Relaxed crystal structures

Na3ScBr6 (P-31c), relaxed in PBE:
{"group": "P-31c", "cell": {"a": 7.391, "c": 13.264}, "sites": [["Na", "2a", 0, 0, 0.25], ["Na", "4f", "1/3", "2/3", 0.5368], ["Sc", "2c", "1/3", "2/3", 0.25], ["Br", "12i", 0.0475, 0.3683, 0.131]]}

Cs2NaScBr6 (Fm-3m), relaxed in PBE:
{"group": "Fm-3m", "cell": {"a": 11.267}, "sites": [["Cs", "8c", 0.25, 0.25, 0.25], ["Na", "4b", 0.5, 0.5, 0.5], ["Sc", "4a", 0, 0, 0], ["Br", "24e", 0.2367, 0, 0]]}

ScBr3 (R-3), relaxed in PBE:
{"group": "R-3", "cell": {"a": 6.82, "c": 21.596}, "sites": [["Sc", "6c", 0, 0, 0.3334], ["Br", "18f", 0.3037, -0.0296, 0.2621]]}

Rb3ScBr6 (P21/c), relaxed in PBE:
{"group": "P2_1/n", "cell": {"a": 8.043, "b": 8.456, "c": 11.572, "beta": 89.13}, "sites": [["Sc", "2a", 0, 0, 0], ["Rb", "2d", 0, 0, 0.5], ["Rb", "4e", 0.5258, 0.9259, 0.253], ["Br", "4e", 0.1096, 0.0347, 0.2158], ["Br", "4e", 0.7308, 0.1715, 0.0542], ["Br", "4e", 0.1615, 0.2664, 0.9381]]}

CsScBr4 (I41/a), relaxed in PBE:
{"group": "I4_1/a", "origin": 2, "cell": {"a": 7.693, "c": 18.221}, "sites": [["Sc", "4a", 0, 0.25, 0.125], ["Cs", "4b", 0, 0.25, 0.625], ["Br", "16f", 0.123, 0.0095, 0.2019]]}

Rb3ScBr6 (P-31c), relaxed in PBE:
{"group": "P-31c", "cell": {"a": 8.396, "c": 14.439}, "sites": [["Rb", "2a", 0, 0, 0.25], ["Rb", "4f", "1/3", "2/3", 0.5507], ["Sc", "2c", "1/3", "2/3", 0.25], ["Br", "12i", 0.0775, 0.4034, 0.1413]]}

NaBaScBr6 (P-31c), relaxed in PBE:
{"group": "P-31c", "cell": {"a": 7.372, "c": 13.659}, "sites": [["Na", "2d", "2/3", "1/3", 0.25], ["Ba", "2b", 0, 0, 0], ["Sc", "2c", "1/3", "2/3", 0.25], ["Br", "12i", 0.0314, 0.3772, 0.1365]]}

Rb3ScBr4Cl2 (C2/c), relaxed in PBE:
{"group": "C2/c", "cell": {"a": 8.347, "b": 14.156, "c": 14.179, "beta": 87.07}, "sites": [["Rb", "4e", 0, -0.0092, 0.25], ["Rb", "8f", 0.486, 0.1715, 0.5521], ["Sc", "4e", 0.5, 0.1681, 0.25], ["Br", "8f", 0.2412, 0.1643, 0.1441], ["Br", "8f", 0.6421, 0.0352, 0.1381], ["Cl", "8f", 0.6193, 0.2925, 0.1426]]}

Cs3Sc2Br9 (P-3m1), relaxed in PBE:
{"group": "P-3m1", "cell": {"a": 7.805, "c": 9.786}, "sites": [["Cs", "1a", 0, 0, 0], ["Cs", "2d", "1/3", "2/3", 0.6527], ["Sc", "2d", "1/3", "2/3", 0.1763], ["Br", "3e", 0.5, 0, 0], ["Br", "6i", 0.1729, 0.8271, 0.315]]}

Rb2ScBr3Cl2 (Fmm2), relaxed in PBE:
{"group": "Fmm2", "cell": {"a": 11.775, "b": 10.736, "c": 10.439}, "sites": [["Sc", "4a", 0, 0, 0], ["Br", "4a", 0, 0, 0.2422], ["Br", "8d", 0.2284, 0, 0.0007], ["Cl", "8c", 0, 0.1931, -0.1138], ["Rb", "8b", 0.25, 0.25, 0.2509]]}

Rb2ScBr3Cl2 (P21), no spin, relaxed in PBE:
{"group": "P2_1", "cell": {"a": 7.829, "b": 10.799, "c": 8.404, "beta": 117.83}, "sites": [["Sc", "2a", 0.3411, 0.25, 0.6847], ["Rb", "2a", 0.0863, 0.0056, -0.0153], ["Rb", "2a", 0.7093, 0.2398, 0.3654], ["Br", "2a", 0.2209, 0.252, 0.3392], ["Br", "2a", 0.6792, 0.1856, 0.9325], ["Br", "2a", 0.0993, 0.3169, 0.7952], ["Cl", "2a", 0.4636, 0.4608, 0.6981], ["Cl", "2a", 0.2196, 0.0365, 0.662]]}

Cs3ScBr4Cl2 (C2/c), relaxed in PBE:
{"group": "C2/c", "cell": {"a": 8.716, "b": 14.742, "c": 14.615, "beta": 86.97}, "sites": [["Cs", "4e", 0, -0.0081, 0.25], ["Cs", "8f", 0.4861, 0.1714, 0.5565], ["Sc", "4e", 0.5, 0.1689, 0.25], ["Br", "8f", 0.2511, 0.1659, 0.1478], ["Br", "8f", 0.6357, 0.0403, 0.1416], ["Cl", "8f", 0.6146, 0.2879, 0.1457]]}

LuScBr3Cl3 (R3), relaxed in PBE:
{"group": "R3", "cell": {"a": 6.81, "c": 21.096}, "sites": [["Sc", "3a", 0, 0, 0.3333], ["Lu", "3a", 0, 0, 0.6674], ["Br", "9b", 0.3104, -0.013, 0.259], ["Cl", "9b", 0.0457, -0.277, 0.4019]]}

LaScBr3Cl3 (R3), relaxed in PBE:
{"group": "R3", "cell": {"a": 7.173, "c": 20.786}, "sites": [["Sc", "3a", 0, 0, 0.3333], ["La", "3a", 0, 0, 0.6695], ["Br", "9b", 0.2976, -0.0082, 0.2576], ["Cl", "9b", 0.0329, -0.2669, 0.4037]]}
